Relaxed structures from a DFT study of these cases:
- H in place of one W atom in the top plane of the W(110) surface; H sits at the side of the vacancy
- H in place of one W atom 2.2 Å below the W(110) surface; H sits at the side of the vacancy
- H in place of one W atom 4.4 Å below the W(110) surface; H sits at the side of the vacancy

They can include metastable forms, forms that only their symmetry keeps from distorting, and reference structures, such as a clean host or a free molecule. Many lattices were held, and may come from another functional. Learned potentials proposed many of the starting structures, and made any amorphous part.

A slab (1 H and 47 W atoms), relaxed in rev-vdW-DF2 with the first 16 atoms held:
48
Lattice="7.7703 0 0 -2.5901 7.3259 0 0 0 24.7" pbc="T T F"
W 0 0 5.5
W 2.59 0.916 5.5
W 5.18 1.831 5.5
W 0 2.747 5.5
W 2.59 3.663 5.5
W 5.18 4.579 5.5
W 0 5.494 5.5
W 2.59 6.41 5.5
W 3.885 0 7.743
W 6.475 0.916 7.743
W 1.295 1.831 7.743
W 3.885 2.747 7.743
W -1.295 3.663 7.743
W 1.295 4.579 7.743
W 3.885 5.494 7.743
W -1.295 6.41 7.743
W 0.002 0.002 9.994
W 2.589 0.914 9.982
W 5.179 1.83 9.986
W 0.001 2.748 9.993
W 2.59 3.661 9.986
W 5.182 4.581 9.984
W 0.001 5.497 9.994
W 2.591 6.411 9.993
W 3.888 0.005 12.231
W 6.486 0.912 12.236
W 1.298 1.836 12.231
W 3.886 2.748 12.218
W 6.474 3.661 12.219
W 1.288 4.587 12.236
W 3.884 5.493 12.219
W -1.296 6.409 12.228
W 2.57 0.888 14.483
W 5.183 1.833 14.469
W -0.007 2.751 14.476
W 2.591 3.666 14.469
W 5.195 4.6 14.469
W -0.007 5.497 14.493
W 2.596 6.405 14.476
W -2.585 7.32 14.493
W 6.438 0.95 16.603
W 1.233 1.859 16.594
W 3.858 2.709 16.605
W 6.414 3.707 16.647
W 1.34 4.555 16.603
W 3.947 5.451 16.647
W 1.341 7.276 16.594
H 5.632 5.217 17.517

A slab (1 H and 47 W atoms), relaxed in rev-vdW-DF2 with the first 16 atoms held:
48
Lattice="7.7703 0 0 -2.5901 7.3259 0 0 0 24.7" pbc="T T F"
W 0 0 5.5
W 2.59 0.916 5.5
W 5.18 1.831 5.5
W 0 2.747 5.5
W 2.59 3.663 5.5
W 5.18 4.579 5.5
W 0 5.494 5.5
W 2.59 6.41 5.5
W 3.885 0 7.743
W 6.475 0.916 7.743
W 1.295 1.831 7.743
W 3.885 2.747 7.743
W -1.295 3.663 7.743
W 1.295 4.579 7.743
W 3.885 5.494 7.743
W -1.295 6.41 7.743
W 7.769 -0.001 9.992
W 2.589 0.914 9.982
W 5.18 1.832 9.986
W 0 2.747 9.993
W 2.59 3.663 9.985
W 5.182 4.58 9.984
W -0.002 5.495 9.99
W 2.591 6.41 9.993
W 3.883 0 12.221
W 6.481 0.908 12.236
W 1.295 1.834 12.224
W 3.887 2.744 12.217
W 6.474 3.662 12.225
W 1.289 4.582 12.232
W 3.887 5.493 12.227
W -1.292 6.409 12.228
W 2.572 0.891 14.469
W 5.174 1.843 14.45
W -0.008 2.743 14.487
W 2.591 3.66 14.46
W 5.195 4.605 14.477
W -0.003 5.494 14.501
W 2.593 6.412 14.49
W -2.583 7.32 14.513
W 1.34 1.867 16.597
W 3.913 2.751 16.614
W 6.462 3.629 16.601
W 1.339 4.545 16.607
W 3.854 5.505 16.618
W 1.287 7.316 16.573
W 6.483 0.936 16.65
H 4.303 6.873 17.879

A slab (1 H and 47 W atoms), relaxed in rev-vdW-DF2 with the first 16 atoms held:
48
Lattice="7.7703 0 0 -2.5901 7.3259 0 0 0 24.7" pbc="T T F"
W 0 0 5.5
W 2.59 0.916 5.5
W 5.18 1.831 5.5
W 0 2.747 5.5
W 2.59 3.663 5.5
W 5.18 4.579 5.5
W 0 5.494 5.5
W 2.59 6.41 5.5
W 3.885 0 7.743
W 6.475 0.916 7.743
W 1.295 1.831 7.743
W 3.885 2.747 7.743
W -1.295 3.663 7.743
W 1.295 4.579 7.743
W 3.885 5.494 7.743
W -1.295 6.41 7.743
W -0.001 0.003 9.985
W 2.59 0.916 9.989
W 5.181 1.83 9.984
W -0.006 2.751 9.994
W 2.588 3.663 9.984
W 5.18 4.579 9.99
W 0.003 5.494 9.985
W 2.596 6.406 9.994
W 3.883 0.003 12.208
W 6.473 0.917 12.213
W 1.299 1.83 12.208
W 3.896 2.762 12.23
W 6.463 3.671 12.24
W 1.298 4.577 12.213
W 3.897 5.486 12.241
W -1.305 6.395 12.226
W 2.59 0.916 14.442
W -0.005 2.746 14.449
W -0.014 5.486 14.441
W 2.59 6.405 14.449
W 5.177 7.31 14.441
W 5.177 1.857 14.457
W 2.615 3.669 14.457
H 5.425 4.925 15.695
W -1.306 6.395 16.536
W 3.865 0.011 16.637
W 6.478 0.901 16.597
W 1.312 1.816 16.637
W 3.891 2.755 16.56
W -1.254 3.611 16.602
W 1.28 4.576 16.597
W 3.823 5.516 16.602

A slab (1 H and 47 W atoms), relaxed in rev-vdW-DF2 with the first 16 atoms held:
48
Lattice="7.7703 0 0 -2.5901 7.3259 0 0 0 24.7" pbc="T T F"
W 0 0 5.5
W 2.59 0.916 5.5
W 5.18 1.831 5.5
W 0 2.747 5.5
W 2.59 3.663 5.5
W 5.18 4.579 5.5
W 0 5.494 5.5
W 2.59 6.41 5.5
W 3.885 0 7.743
W 6.475 0.916 7.743
W 1.295 1.831 7.743
W 3.885 2.747 7.743
W -1.295 3.663 7.743
W 1.295 4.579 7.743
W 3.885 5.494 7.743
W -1.295 6.41 7.743
W 0 0.004 9.984
W 2.59 0.916 9.993
W 5.18 1.827 9.984
W -0.006 2.753 9.995
W 2.586 3.662 9.984
W 5.181 4.58 9.985
W 0.004 5.496 9.984
W 2.597 6.406 9.995
W 3.881 0.002 12.215
W 6.477 0.916 12.223
W 1.298 1.828 12.215
W 3.889 2.753 12.221
W -1.289 3.673 12.23
W 1.294 4.58 12.223
W 3.892 5.503 12.23
W -1.3 6.403 12.231
H 4.745 3.964 13.403
W 2.59 0.916 14.453
W 5.185 1.851 14.478
W 0.003 2.747 14.452
W 2.606 3.675 14.479
W -0.034 5.484 14.468
W 2.589 6.413 14.452
W 5.182 7.291 14.468
W 6.472 0.915 16.615
W 1.294 1.83 16.617
W 3.908 2.779 16.579
W -1.271 3.647 16.571
W 1.296 4.575 16.615
W 3.862 5.512 16.571
W -1.317 6.379 16.572
W 1.294 7.324 16.617

A slab (1 H and 47 W atoms), relaxed in rev-vdW-DF2 with the first 16 atoms held:
48
Lattice="7.7703 0 0 -2.5901 7.3259 0 0 0 24.7" pbc="T T F"
W 0 0 5.5
W 2.59 0.916 5.5
W 5.18 1.831 5.5
W 0 2.747 5.5
W 2.59 3.663 5.5
W 5.18 4.579 5.5
W 0 5.494 5.5
W 2.59 6.41 5.5
W 3.885 0 7.743
W 6.475 0.916 7.743
W 1.295 1.831 7.743
W 3.885 2.747 7.743
W -1.295 3.663 7.743
W 1.295 4.579 7.743
W 3.885 5.494 7.743
W -1.295 6.41 7.743
W 0.002 0 9.995
W 2.575 0.895 9.999
W 5.173 1.833 9.971
W 0.002 2.748 9.983
W 2.594 3.657 9.971
W 5.195 4.6 9.986
W -0.001 5.497 9.995
W 2.591 6.412 9.983
W 6.471 0.922 12.195
W 1.296 1.799 12.202
W 3.883 2.744 12.197
W -1.289 3.68 12.188
W 1.302 4.576 12.195
W 3.9 5.506 12.189
W 1.264 7.316 12.202
H -1.911 5.539 12.917
W -0.003 0.015 14.427
W 2.583 0.905 14.422
W 5.174 1.837 14.447
W 0.005 2.751 14.43
W 2.597 3.659 14.447
W 5.189 4.591 14.429
W 0.015 5.497 14.427
W 2.592 6.416 14.43
W 3.89 0.003 16.601
W 6.507 0.907 16.59
W 1.295 1.837 16.601
W 3.887 2.751 16.594
W -1.289 3.662 16.598
W 1.276 4.606 16.59
W 3.881 5.5 16.598
W -1.292 6.415 16.587

A slab (1 H and 47 W atoms), relaxed in rev-vdW-DF2 with the first 16 atoms held:
48
Lattice="7.7703 0 0 -2.5901 7.3259 0 0 0 24.7" pbc="T T F"
W 0 0 5.5
W 2.59 0.916 5.5
W 5.18 1.831 5.5
W 0 2.747 5.5
W 2.59 3.663 5.5
W 5.18 4.579 5.5
W 0 5.494 5.5
W 2.59 6.41 5.5
W 3.885 0 7.743
W 6.475 0.916 7.743
W 1.295 1.831 7.743
W 3.885 2.747 7.743
W -1.295 3.663 7.743
W 1.295 4.579 7.743
W 3.885 5.494 7.743
W -1.295 6.41 7.743
W 2.574 0.9 9.996
W 5.176 1.835 9.971
W -0.001 2.744 9.984
W 2.597 3.659 9.97
W 5.188 4.6 9.993
W -0.002 5.498 9.981
W 2.592 6.413 9.984
W -2.588 7.325 9.997
H -0.314 5.555 12.031
W 3.871 0.009 12.202
W 6.47 0.92 12.195
W 1.298 1.797 12.201
W 3.882 2.752 12.199
W 6.464 3.681 12.202
W 1.315 4.569 12.199
W 3.919 5.505 12.201
W 2.583 0.906 14.421
W 5.179 1.835 14.444
W 0.003 2.746 14.43
W 2.599 3.659 14.446
W 5.188 4.592 14.423
W 0.003 5.495 14.43
W 2.594 6.411 14.43
W -2.581 7.322 14.403
W 3.894 0 16.595
W 6.504 0.899 16.584
W 1.292 1.833 16.595
W 3.888 2.748 16.592
W -1.29 3.658 16.596
W 1.268 4.599 16.59
W 3.884 5.5 16.595
W -1.294 6.411 16.579
